Relaxed structures from a DFT study of Mg on Al's site at the threading mixed (a+c) dislocation in AlN (P63mc)

They can include metastable forms and reference structures, such as a clean host or a free molecule. Learned potentials proposed many of the starting structures, and made any amorphous part.

The defect in the dipole's cell (Al335MgN336, charge -1), relaxed in r2SCAN:
672
Lattice="18.421 -18.8895 1.8583 18.7425 18.8895 -2.6399 0 0 9.9566" pbc="T T T"
N 22.895 11.662 -1.556
N 16.697 11.751 -1.48
N 19.831 11.84 -1.479
Al 27.488 7.236 -1.411
N 15.286 14.517 -1.376
Al 25.947 9.857 -1.274
N 21.562 14.406 -1.29
N 18.441 14.459 -1.256
Al 24.431 7.21 -1.091
Al 13.488 9.948 -1.147
Al 26.067 4.58 -1.046
Al 15.113 7.206 -1.004
Al 16.645 9.911 -0.956
Al 22.876 9.861 -1.02
Al 24.454 12.521 -1.03
N 20.376 17.11 -0.985
N 17.285 17.174 -0.978
Al 18.241 7.217 -0.899
Al 21.378 7.204 -0.927
Mg 19.779 9.897 -0.925
Al 15.139 12.661 -0.942
Al 27.89 2.032 -0.767
Al 16.833 4.506 -0.797
Al 19.958 4.521 -0.773
Al 23.039 4.512 -0.844
Al 18.307 12.621 -0.811
Al 21.393 12.586 -0.841
Al 34.482 0.982 -0.652
Al 31.399 1.25 -0.678
Al 24.848 1.849 -0.669
Al 18.684 1.818 -0.575
Al 21.77 1.818 -0.598
Al 16.938 15.35 -0.61
Al 20.058 15.288 -0.591
Al 29.573 -0.487 -0.517
Al 23.592 -0.879 -0.372
Al 26.663 -0.802 -0.377
N 31.875 4.677 -0.302
Al 18.89 18.012 -0.283
Al 25.46 -3.562 -0.095
Al 9.438 0.451 -0.073
Al 33.414 3.704 -0.095
N 30.379 -4.281 -0.013
N 7.093 4.415 -0.014
Al 28.648 -3.456 0.126
Al 6.546 0.774 0.051
Al 3.487 0.863 0.057
Al 27.192 -6.241 0.198
Al 13.182 -3.684 0.238
N 28.985 4.64 0.33
N 8.834 7.103 0.309
Al 5.428 3.534 0.387
N 10.372 4.271 0.483
N 27.443 7.249 0.469
N 10.403 9.923 0.467
Al 30.357 -6.123 0.555
N 8.721 -4.666 0.63
Al 8.618 3.433 0.602
N 25.905 9.883 0.612
Al 11.771 -6.376 0.711
Al 30.555 3.869 0.731
Al 7.197 6.208 0.704
N 11.962 7.119 0.658
N 7.178 -7.273 0.786
N 26.055 4.558 0.835
N 24.417 7.21 0.798
N 13.511 9.952 0.771
N 32.625 -1.578 0.898
Al 29.018 6.4 0.887
N 15.122 7.193 0.911
N 22.853 9.89 0.882
N 24.414 12.564 0.859
Al 10.262 -9.022 0.976
Al 10.275 -3.881 1
N 13.678 4.409 0.967
N 23.048 4.501 1.049
Al 10.364 6.126 1.047
N 18.263 7.205 1.014
N 21.367 7.198 0.978
Al 27.472 9.007 1.04
N 16.653 9.929 0.961
N 15.148 12.681 0.968
Al 32.225 -3.403 1.096
N 27.939 1.955 1.117
N 16.854 4.487 1.111
N 19.976 4.499 1.128
N 19.773 9.914 1.124
N 18.279 12.637 1.098
N 21.372 12.61 1.064
Al 8.745 -6.416 1.2
N 5.82 -4.571 1.158
N 31.419 1.393 1.219
N 24.875 1.82 1.23
Al 11.938 8.976 1.203
N 34.489 1.042 1.255
N 12.503 1.608 1.332
N 15.608 1.756 1.318
N 18.706 1.795 1.328
N 21.795 1.797 1.303
Al 25.979 6.348 1.305
N 20.01 15.329 1.311
N 16.899 15.371 1.294
N 29.551 -0.527 1.354
Al 27.622 3.746 1.391
Al 13.56 6.26 1.42
Al 24.402 8.988 1.361
Al 13.52 11.787 1.363
N 7.792 -1.969 1.495
N 20.53 -0.912 1.54
N 23.611 -0.902 1.528
N 26.671 -0.837 1.517
Al 12.167 3.437 1.546
Al 22.924 6.308 1.535
Al 15.078 9.027 1.457
Al 22.9 11.653 1.524
N 4.721 -1.828 1.597
N 11.32 -1.334 1.634
N 14.355 -1 1.64
N 17.444 -0.923 1.575
Al 34.251 -0.792 1.598
Al 24.615 3.633 1.642
Al 16.717 6.316 1.592
Al 19.838 6.318 1.621
Al 18.227 9.021 1.585
Al 21.318 8.999 1.552
Al 16.696 11.728 1.581
Al 19.823 11.685 1.649
N 18.845 18.056 1.615
N 22.321 -14.388 1.711
N 19.205 -14.339 1.726
Al 7.379 -3.752 1.724
N 22.351 -3.62 1.745
Al 31.312 -0.507 1.748
Al 15.326 3.58 1.721
Al 15.26 14.459 1.687
N 19.25 -3.617 1.763
N 25.482 -3.591 1.813
N 9.413 0.485 1.79
Al 18.455 3.614 1.776
Al 21.55 3.613 1.752
N 33.389 3.787 1.776
Al 18.435 14.397 1.81
Al 21.534 14.358 1.787
Al 18.831 -17.983 1.939
N 16.153 -14.27 1.884
N 20.933 -11.686 1.876
N 24.08 -11.734 1.935
N 22.551 -9.018 1.943
N 20.944 -6.317 1.885
N 24.069 -6.319 1.927
N 16.18 -3.637 1.871
N 6.556 0.818 1.941
Al 23.377 0.919 1.944
Al 26.477 0.998 1.884
Al 29.574 1.384 1.914
N 17.838 -11.645 1.975
N 19.434 -8.991 1.965
N 17.848 -6.309 1.969
Al 4.389 -3.641 1.973
N 28.665 -3.468 2.023
Al 14.13 0.831 2.015
N 3.505 0.898 1.956
Al 17.202 0.896 1.996
Al 20.287 0.906 1.98
Al 33.033 2.006 2.028
N 16.348 -8.98 2.136
N 25.694 -9.023 2.066
N 27.218 -6.256 2.108
N 13.158 -3.761 2.106
Al 17.273 17.121 2.096
Al 20.352 17.07 2.09
Al 20.729 -15.3 2.212
N 14.772 -11.608 2.249
N 14.784 -6.343 2.19
Al 19.023 -1.803 2.217
Al 22.108 -1.799 2.193
Al 25.2 -1.76 2.207
Al 28.294 -1.626 2.208
Al 11.173 0.521 2.178
Al 17.661 -15.261 2.292
Al 15.951 -1.826 2.289
Al 9.483 -1.488 2.332
Al 6.337 -1.02 2.275
Al 3.231 -0.927 2.327
N 5.449 3.572 2.294
Al 22.475 -12.618 2.427
Al 20.821 -4.506 2.387
Al 23.942 -4.495 2.412
Al 12.9 -1.971 2.398
Al 19.375 -12.583 2.453
Al 20.987 -9.902 2.518
N 13.273 -8.975 2.452
Al 19.41 -7.199 2.532
Al 22.512 -7.21 2.504
N 30.403 -6.128 2.478
Al 17.746 -4.506 2.461
N 8.629 3.435 2.491
N 30.419 3.71 2.502
Al 16.32 -12.538 2.643
Al 17.904 -9.88 2.623
Al 24.108 -9.929 2.563
Al 25.652 -7.192 2.611
N 11.722 -6.345 2.59
Al 27.12 -4.408 2.561
Al 8.188 1.592 2.648
N 7.223 6.226 2.614
N 11.731 -11.599 2.669
Al 16.35 -7.203 2.698
Al 14.723 -4.553 2.659
Al 5.105 1.74 2.653
Al 2.021 1.8 2.655
Al 27.248 -9.943 2.758
N 10.15 -3.663 2.771
Al 31.961 4.609 2.811
N 28.962 6.362 2.768
Al 14.844 -9.856 2.883
N 10.212 -8.997 2.858
Al 28.802 -7.115 2.872
N 27.431 8.98 2.923
Al 13.299 -12.485 3.04
Al 13.3 -7.211 3.014
N 32.164 -3.425 2.974
Al 7.097 4.375 3.048
N 10.416 6.126 2.97
N 8.693 -6.362 3.079
Al 11.707 -4.557 3.106
Al 30.431 -4.296 3.077
N 11.967 8.962 3.119
N 25.932 6.311 3.192
Al 11.792 -9.856 3.267
N 27.526 3.671 3.257
N 13.581 6.241 3.331
N 24.378 8.966 3.251
N 13.539 11.796 3.281
N 12.142 3.447 3.438
Al 29.092 4.619 3.447
N 22.894 6.274 3.43
Al 8.808 7.09 3.369
N 15.083 9.019 3.368
N 22.893 11.66 3.415
Al 10.264 -7.25 3.45
N 34.216 -0.757 3.489
N 24.555 3.587 3.533
N 16.703 6.292 3.498
N 19.814 6.288 3.522
N 18.201 9.003 3.497
N 21.325 8.974 3.458
Al 10.38 9.915 3.529
N 16.699 11.75 3.491
N 7.283 -3.665 3.591
N 31.293 -0.522 3.618
N 15.299 3.555 3.627
Al 10.424 4.299 3.57
Al 27.486 7.235 3.568
N 19.826 11.718 3.556
N 15.291 14.513 3.603
Al 8.834 -4.627 3.748
N 18.419 3.582 3.68
N 21.504 3.575 3.651
Al 11.951 7.129 3.719
Al 25.936 9.855 3.702
N 18.456 14.434 3.714
N 21.55 14.388 3.682
N 18.845 -17.943 3.84
N 23.329 0.876 3.846
N 26.431 0.95 3.786
N 29.532 1.327 3.803
Al 13.498 9.946 3.83
Al 7.215 -7.258 3.883
N 4.324 -3.593 3.865
N 14.103 0.795 3.91
N 17.165 0.86 3.895
N 20.243 0.868 3.881
N 33.021 2.054 3.908
Al 26.067 4.581 3.933
Al 24.43 7.211 3.892
Al 24.454 12.52 3.949
Al 32.628 -1.652 3.968
Al 13.659 4.454 4.028
Al 15.114 7.207 3.978
Al 16.65 9.925 4.03
Al 22.874 9.874 3.968
Al 15.14 12.659 4.037
N 20.377 17.103 3.993
N 17.291 17.163 3.999
N 20.745 -15.269 4.114
N 18.983 -1.838 4.116
N 22.071 -1.835 4.095
N 25.168 -1.801 4.109
N 28.256 -1.685 4.104
N 11.155 0.551 4.054
Al 23.036 4.52 4.133
Al 18.257 7.211 4.087
Al 21.366 7.198 4.057
Al 19.783 9.898 4.065
Al 21.402 12.574 4.142
N 17.666 -15.224 4.187
N 15.91 -1.866 4.185
N 9.426 -1.381 4.234
N 6.281 -0.964 4.178
N 3.179 -0.877 4.228
Al 27.889 2.033 4.212
Al 16.836 4.515 4.18
Al 19.959 4.522 4.207
Al 18.294 12.608 4.171
N 19.374 -12.56 4.349
N 22.486 -12.594 4.33
Al 5.827 -4.599 4.256
N 20.792 -4.529 4.287
N 23.925 -4.518 4.32
N 12.882 -2.025 4.278
Al 34.482 0.983 4.327
Al 31.399 1.251 4.301
Al 24.847 1.851 4.309
N 20.981 -9.894 4.418
N 19.386 -7.208 4.428
N 22.503 -7.217 4.408
N 17.705 -4.535 4.355
Al 12.505 1.675 4.402
Al 15.593 1.791 4.392
Al 18.684 1.82 4.403
Al 21.771 1.821 4.38
Al 16.947 15.337 4.365
Al 20.059 15.282 4.391
N 16.305 -12.511 4.529
N 17.884 -9.871 4.515
N 24.117 -9.923 4.471
N 25.66 -7.204 4.524
N 14.663 -4.588 4.543
N 27.117 -4.442 4.478
Al 29.573 -0.486 4.461
N 8.138 1.655 4.539
Al 17.362 -17.037 4.568
N 16.308 -7.216 4.587
Al 7.737 -2.046 4.593
Al 20.51 -0.889 4.617
Al 23.592 -0.878 4.606
Al 26.663 -0.801 4.601
N 1.977 1.845 4.554
N 5.064 1.789 4.552
N 27.272 -9.954 4.675
Al 4.687 -1.87 4.675
Al 11.289 -1.214 4.729
Al 14.341 -0.955 4.715
Al 17.428 -0.895 4.652
N 31.875 4.678 4.677
Al 18.892 18.009 4.695
Al 19.243 -14.373 4.808
Al 22.342 -14.418 4.785
N 14.807 -9.861 4.769
N 28.83 -7.134 4.79
Al 19.238 -3.597 4.842
Al 22.332 -3.599 4.819
N 13.256 -12.5 4.918
N 13.246 -7.237 4.898
Al 25.46 -3.562 4.883
Al 9.438 0.451 4.905
Al 33.414 3.704 4.883
Al 16.212 -14.309 4.977
Al 20.948 -11.699 4.954
Al 24.076 -11.747 5.004
Al 19.445 -8.989 5.047
Al 22.547 -9.015 5.017
Al 20.938 -6.303 4.963
Al 24.053 -6.303 5
N 11.625 -4.636 4.974
N 30.38 -4.283 4.966
Al 16.179 -3.609 4.956
Al 6.546 0.775 5.029
Al 3.487 0.864 5.035
N 7.092 4.415 4.964
Al 17.873 -11.659 5.062
N 11.747 -9.878 5.149
Al 25.677 -9.024 5.133
Al 17.854 -6.295 5.052
Al 28.648 -3.457 5.104
Al 16.375 -8.978 5.225
Al 27.193 -6.242 5.176
Al 13.182 -3.684 5.217
Al 14.827 -11.63 5.343
N 10.21 -7.28 5.33
Al 14.804 -6.322 5.284
N 28.985 4.64 5.308
N 8.834 7.103 5.287
Al 5.428 3.535 5.366
N 27.443 7.248 5.448
N 10.403 9.923 5.445
Al 13.315 -8.987 5.546
Al 30.359 -6.125 5.533
N 10.371 4.271 5.461
N 8.718 -4.668 5.609
Al 8.618 3.433 5.58
N 11.963 7.118 5.637
N 25.906 9.881 5.586
Al 11.77 -6.376 5.689
Al 30.554 3.87 5.709
Al 7.196 6.208 5.683
N 13.511 9.95 5.746
Al 11.788 -11.626 5.768
N 7.174 -7.276 5.764
N 26.056 4.557 5.813
N 24.416 7.208 5.779
N 24.415 12.562 5.837
N 32.626 -1.58 5.875
N 13.678 4.408 5.946
Al 29.018 6.4 5.866
N 15.124 7.192 5.892
N 21.366 7.181 5.942
N 16.645 9.934 5.928
N 22.863 9.893 5.852
N 15.147 12.68 5.946
Al 10.258 -9.022 5.955
Al 10.273 -3.884 5.979
N 23.049 4.499 6.024
Al 10.364 6.126 6.026
N 18.268 7.19 5.981
Al 27.473 9.006 6.017
N 19.775 9.906 5.981
N 21.382 12.607 6.028
N 5.817 -4.574 6.137
Al 32.229 -3.405 6.075
N 27.939 1.954 6.095
N 16.854 4.485 6.086
N 19.976 4.497 6.107
N 18.269 12.634 6.063
Al 8.742 -6.419 6.179
N 34.491 1.038 6.233
N 31.42 1.391 6.198
N 24.875 1.819 6.207
Al 11.937 8.976 6.18
N 29.552 -0.528 6.333
N 12.503 1.607 6.311
N 15.608 1.755 6.296
N 18.705 1.794 6.306
N 21.795 1.796 6.281
Al 25.979 6.347 6.285
Al 24.408 8.987 6.346
Al 13.519 11.786 6.342
N 20.01 15.322 6.292
N 16.901 15.367 6.268
Al 27.622 3.746 6.37
Al 13.56 6.259 6.4
Al 15.075 9.027 6.441
N 17.32 -16.993 6.465
N 7.791 -1.97 6.473
N 20.53 -0.912 6.518
N 23.612 -0.902 6.506
N 26.671 -0.837 6.495
Al 12.167 3.436 6.525
Al 22.924 6.304 6.52
Al 21.34 8.981 6.525
Al 22.903 11.651 6.51
N 4.719 -1.833 6.575
N 11.32 -1.334 6.612
N 14.355 -1.001 6.617
N 17.444 -0.924 6.553
Al 34.254 -0.798 6.575
Al 24.616 3.632 6.62
Al 16.719 6.312 6.579
Al 19.839 6.313 6.61
Al 18.207 9.005 6.558
Al 16.693 11.727 6.569
Al 19.825 11.703 6.625
N 18.846 18.053 6.592
N 22.32 -14.388 6.69
N 19.205 -14.338 6.705
Al 7.376 -3.753 6.702
N 19.25 -3.617 6.741
N 22.351 -3.62 6.723
Al 31.313 -0.509 6.726
Al 15.326 3.579 6.7
Al 21.551 3.611 6.731
Al 15.261 14.458 6.665
N 16.18 -3.637 6.849
N 25.482 -3.591 6.791
N 9.413 0.484 6.768
Al 18.454 3.613 6.755
N 33.39 3.785 6.754
Al 18.434 14.39 6.798
Al 21.535 14.352 6.773
Al 18.83 -17.982 6.917
N 16.153 -14.269 6.862
N 20.933 -11.686 6.854
N 24.08 -11.734 6.914
N 19.434 -8.991 6.943
N 22.551 -9.018 6.921
N 17.848 -6.309 6.947
N 20.944 -6.317 6.864
N 24.069 -6.319 6.905
Al 4.383 -3.647 6.949
N 6.555 0.816 6.919
N 3.506 0.896 6.934
Al 23.377 0.918 6.923
Al 26.477 0.998 6.862
Al 29.575 1.384 6.892
N 17.838 -11.644 6.953
N 25.694 -9.023 7.044
N 28.665 -3.468 7.001
Al 14.13 0.83 6.993
Al 17.202 0.896 6.974
Al 20.287 0.906 6.958
Al 33.034 2.004 7.005
N 16.348 -8.98 7.114
N 27.218 -6.256 7.086
N 13.158 -3.761 7.084
Al 17.274 17.118 7.075
Al 20.353 17.067 7.069
Al 20.729 -15.3 7.19
N 14.772 -11.608 7.227
N 14.784 -6.343 7.168
Al 19.023 -1.803 7.195
Al 22.108 -1.8 7.172
Al 25.201 -1.761 7.185
Al 28.294 -1.626 7.186
Al 11.173 0.52 7.157
Al 17.661 -15.261 7.271
Al 15.951 -1.826 7.267
Al 9.483 -1.489 7.31
Al 6.336 -1.022 7.253
Al 3.232 -0.929 7.306
N 5.449 3.571 7.273
Al 19.375 -12.582 7.431
Al 22.475 -12.618 7.406
N 13.274 -8.975 7.43
Al 17.746 -4.506 7.439
Al 20.821 -4.506 7.365
Al 23.942 -4.495 7.39
Al 12.9 -1.971 7.377
Al 20.987 -9.902 7.496
Al 24.108 -9.928 7.541
Al 19.41 -7.199 7.51
Al 22.512 -7.21 7.482
N 30.403 -6.128 7.456
Al 27.12 -4.408 7.54
N 8.629 3.435 7.469
N 30.42 3.709 7.479
Al 16.321 -12.537 7.621
N 11.731 -11.599 7.647
Al 17.905 -9.879 7.602
Al 25.652 -7.192 7.589
N 11.722 -6.345 7.568
Al 14.723 -4.553 7.637
Al 8.188 1.591 7.626
Al 5.105 1.739 7.631
Al 2.021 1.798 7.633
N 7.222 6.226 7.592
Al 27.247 -9.943 7.736
Al 16.35 -7.203 7.676
N 10.15 -3.663 7.749
N 28.964 6.361 7.746
N 10.213 -8.997 7.835
Al 28.802 -7.115 7.85
Al 31.962 4.608 7.789
Al 14.844 -9.856 7.861
N 10.415 6.125 7.948
N 27.438 8.981 7.9
Al 13.299 -12.485 8.018
Al 13.301 -7.21 7.992
N 32.165 -3.425 7.951
Al 7.097 4.374 8.026
N 8.694 -6.363 8.057
Al 11.707 -4.557 8.084
Al 30.431 -4.295 8.054
N 11.959 8.963 8.097
Al 11.792 -9.856 8.245
N 27.527 3.67 8.235
N 25.936 6.309 8.17
N 24.403 8.967 8.231
N 13.577 6.239 8.31
Al 8.808 7.09 8.347
N 15.057 9.02 8.348
N 13.535 11.798 8.259
Al 10.264 -7.25 8.429
N 12.142 3.446 8.416
Al 29.093 4.618 8.425
N 22.904 6.254 8.413
N 18.096 8.942 8.413
N 21.42 8.916 8.372
N 34.217 -0.76 8.466
N 24.558 3.582 8.512
Al 10.424 4.299 8.548
N 16.692 6.269 8.481
N 19.813 6.286 8.51
Al 10.377 9.916 8.507
N 7.283 -3.666 8.568
N 31.294 -0.523 8.596
N 15.296 3.547 8.606
N 21.504 3.57 8.63
Al 8.834 -4.628 8.725
N 18.418 3.578 8.659
Al 11.949 7.129 8.696
N 18.846 -17.946 8.818
N 4.322 -3.596 8.84
N 23.33 0.875 8.824
N 26.432 0.949 8.765
N 29.533 1.326 8.781
Al 7.217 -7.26 8.861
Al 32.629 -1.652 8.946
N 14.101 0.792 8.888
N 17.165 0.858 8.874
N 20.243 0.866 8.859
N 33.022 2.052 8.885
N 11.154 0.551 9.032
Al 13.659 4.453 9.006
N 20.745 -15.27 9.093
N 18.982 -1.839 9.094
N 22.071 -1.836 9.073
N 25.168 -1.801 9.087
N 28.256 -1.685 9.082
N 17.667 -15.226 9.166
Al 5.827 -4.6 9.233
N 15.91 -1.867 9.163
N 9.426 -1.382 9.212
N 6.281 -0.965 9.155
N 3.179 -0.879 9.206
N 19.374 -12.561 9.328
N 22.486 -12.594 9.308
N 17.705 -4.536 9.333
N 20.792 -4.53 9.265
N 23.925 -4.518 9.298
N 12.881 -2.026 9.256
N 20.981 -9.894 9.396
N 24.116 -9.923 9.449
N 19.386 -7.208 9.407
N 22.503 -7.217 9.386
Al 12.504 1.674 9.38
Al 15.592 1.787 9.371
Al 17.363 -17.039 9.546
N 16.305 -12.512 9.507
N 17.884 -9.871 9.494
N 25.659 -7.205 9.502
N 14.663 -4.589 9.521
N 27.116 -4.442 9.456
N 8.137 1.655 9.517
N 1.977 1.843 9.532
N 5.064 1.788 9.531
N 16.308 -7.216 9.565
Al 7.737 -2.046 9.571
Al 17.427 -0.896 9.631
Al 20.509 -0.891 9.596
N 27.27 -9.954 9.653
N 14.808 -9.862 9.747
Al 4.686 -1.872 9.653
Al 11.289 -1.215 9.707
Al 14.341 -0.956 9.694
Al 19.243 -14.374 9.787
Al 22.342 -14.419 9.764
N 28.828 -7.133 9.768
Al 19.237 -3.597 9.82
Al 22.331 -3.599 9.797
N 13.257 -12.501 9.896
Al 20.948 -11.699 9.933
N 13.247 -7.237 9.876
Al 20.937 -6.304 9.941
Al 16.179 -3.609 9.934
Al 16.212 -14.311 9.955
Al 17.873 -11.659 10.04
Al 24.076 -11.747 9.982
Al 19.445 -8.989 10.025
Al 22.547 -9.016 9.995
Al 17.854 -6.296 10.031
Al 24.053 -6.303 9.978
N 11.626 -4.636 9.952
N 11.75 -9.879 10.127
Al 25.676 -9.024 10.111
Al 16.375 -8.978 10.203
Al 14.827 -11.63 10.321
N 10.212 -7.279 10.308
Al 14.805 -6.322 10.262
Al 13.317 -8.986 10.524
Al 11.789 -11.626 10.746
N 17.32 -16.995 11.443
